Relaxed surfaces of ScBe2 (P6/mmm)

Miller indices refer to the conventional cell with roughly a = 3.9 Å, c = 3.4 Å. A slab's termination, or an adsorbate's site, needn't be the most stable one. Unless it was free, the lattice is the bulk crystal's, which may come from another functional.

A (10-11) slab (14 Be and 7 Sc atoms), relaxed in r2SCAN with the first 9 atoms held:
21
Lattice="3.9094 0 0 1.9547 4.6096 0 0 0 29.4514" pbc="T T F"
Be 1.955 4.478 12.045
Sc 1.955 1.759 12.428
Be 3.909 3.649 12.811
Be 3.909 1.991 14.343
Sc 1.955 3.882 14.726
Be 1.955 1.163 15.109
Be 3.909 4.114 16.64
Sc 3.909 1.395 17.023
Be 1.955 3.285 17.406
Sc 3.909 2.144 7.626
Be 1.955 0.31 7.959
Be 1.955 4.023 8.375
Be 1.955 1.969 9.41
Be 3.909 1.081 10.109
Sc 3.909 3.805 10.268
Sc 3.909 3.958 19.184
Be 1.955 2.072 19.342
Be 3.909 1.185 20.041
Be 1.955 3.74 21.076
Be 3.909 2.844 21.492
Sc 1.955 1.01 21.826

A (11-22) slab (40 Be and 20 Sc atoms), relaxed in r2SCAN with the first 18 atoms held:
60
Lattice="5.0069 0 0 0 13.5427 0 0 0 27.1125" pbc="T T F"
Sc 3.909 0 12.335
Be 1.405 1.129 12.335
Be 1.405 5.643 12.335
Sc 3.909 6.771 12.335
Be 1.405 7.9 12.335
Be 1.405 12.414 12.335
Be 4.886 2.257 13.556
Sc 2.382 3.386 13.556
Be 4.886 4.514 13.556
Be 4.886 9.028 13.556
Sc 2.382 10.157 13.556
Be 4.886 11.286 13.556
Sc 0.856 0 14.777
Be 3.36 1.129 14.777
Be 3.36 5.643 14.777
Sc 0.856 6.771 14.777
Be 3.36 7.9 14.777
Be 3.36 12.414 14.777
Sc 0.168 0 7.426
Be 2.716 1.075 7.914
Be 2.716 12.468 7.914
Sc 3.632 3.505 8.563
Sc 3.632 10.038 8.563
Be 1.085 2.245 8.789
Be 1.085 11.298 8.789
Be 1.203 4.351 9.166
Be 1.203 9.192 9.166
Be 4.222 1.145 9.596
Be 4.222 12.398 9.596
Sc 2.034 6.771 9.836
Sc 1.685 0 10.027
Be 4.602 5.641 10.028
Be 4.602 7.901 10.028
Be 2.707 2.307 10.81
Be 2.707 11.236 10.81
Be 2.78 4.517 10.898
Be 2.78 9.025 10.898
Sc 0.23 3.288 11.208
Sc 0.23 10.255 11.208
Sc 4.535 3.288 15.904
Sc 4.535 10.255 15.904
Be 1.985 4.517 16.214
Be 1.985 9.025 16.214
Be 2.058 2.307 16.303
Be 2.058 11.236 16.303
Sc 3.08 0 17.085
Be 0.163 5.641 17.085
Be 0.163 7.901 17.085
Sc 2.731 6.771 17.277
Be 0.543 1.145 17.516
Be 0.543 12.398 17.516
Be 3.562 4.351 17.947
Be 3.562 9.192 17.947
Be 3.679 2.245 18.324
Be 3.679 11.298 18.324
Sc 1.132 3.505 18.549
Sc 1.132 10.038 18.549
Be 2.049 1.075 19.199
Be 2.049 12.468 19.199
Sc 4.597 0 19.687
